Relaxed structures: C2/c Pd5B2(100) on P63/mmc LiO(11-20)

3 cells of Pd5B2(100) on 2 of LiO(11-20), with [001] along [1-100]; the film is strained by +1.6% and −1.9% in the plane and +0.2% along its normal. The learned potential PET-MAD placed the film on the substrate, for up to three pairs of terminations. DFT then relaxed up to 6 Å on each side of the interface, with the rest of the substrate held and the rest of the film rigid, and the same atoms of each slab alone.

The strained slab of C2/c Pd5B2(100) alone (24 B and 60 Pd atoms), relaxed in r2SCAN+rVV10:
84
Lattice="5.3701 0 0 0 15.1248 0 0 0 25.6" pbc="T T F"
Pd 1.331 0.722 7.126
Pd 4.016 1.841 7.127
Pd 1.331 5.761 7.127
Pd 4.016 6.88 7.126
Pd 1.331 10.805 7.125
Pd 4.016 11.922 7.125
B 2.124 2.564 7.566
B 4.809 5.038 7.566
B 2.123 7.604 7.565
B 4.808 10.08 7.564
B 2.123 12.647 7.564
B 4.808 15.123 7.565
Pd 0.462 3.41 8.414
Pd 3.148 4.192 8.415
Pd 0.462 8.453 8.41
Pd 3.147 9.233 8.411
Pd 0.461 13.494 8.411
Pd 3.147 14.274 8.411
Pd 5.096 0.868 9.546
Pd 2.412 1.691 9.546
Pd 5.096 5.911 9.546
Pd 2.411 6.735 9.546
Pd 5.096 10.951 9.545
Pd 2.411 11.776 9.545
B 3.552 5.271 10.848
B 3.552 0.228 10.853
B 0.868 2.329 10.85
Pd 4.346 3.313 10.947
Pd 1.66 4.288 10.944
B 0.868 7.372 10.855
Pd 4.346 8.355 10.945
Pd 1.66 9.33 10.941
B 3.552 10.313 10.851
B 0.868 12.412 10.852
Pd 4.346 13.396 10.945
Pd 1.66 14.371 10.942
Pd 5.144 0.933 12.224
Pd 2.462 1.626 12.225
Pd 5.144 5.975 12.224
Pd 2.462 6.667 12.225
Pd 5.144 11.017 12.224
Pd 2.462 11.709 12.225
Pd 0.535 3.335 13.448
Pd 3.214 4.283 13.444
Pd 0.535 8.376 13.448
Pd 3.214 9.324 13.444
Pd 0.535 13.418 13.448
Pd 3.214 14.366 13.444
B 1.333 0.248 13.701
B 4.021 2.331 13.695
B 1.333 5.289 13.701
B 4.021 7.372 13.695
B 1.333 10.331 13.701
B 4.021 12.414 13.695
Pd 5.116 0.925 14.926
Pd 2.434 1.654 14.927
Pd 5.116 5.966 14.926
Pd 2.434 6.696 14.927
Pd 5.116 11.008 14.926
Pd 2.434 11.738 14.927
Pd 4.354 3.445 15.837
Pd 1.668 4.176 15.839
Pd 4.354 8.486 15.837
Pd 1.668 9.218 15.839
Pd 4.354 13.528 15.837
Pd 1.668 14.26 15.839
B 2.809 2.839 17.201
B 0.123 4.779 17.204
B 2.809 7.881 17.201
B 0.123 9.82 17.204
B 2.809 12.923 17.201
B 0.123 14.862 17.204
Pd 3.651 0.854 17.368
Pd 0.968 1.718 17.368
Pd 3.651 5.896 17.368
Pd 0.968 6.76 17.368
Pd 3.651 10.937 17.368
Pd 0.968 11.802 17.368
Pd 4.407 3.432 18.489
Pd 1.722 4.181 18.49
Pd 4.407 8.474 18.489
Pd 1.722 9.223 18.49
Pd 4.407 13.515 18.489
Pd 1.722 14.264 18.49
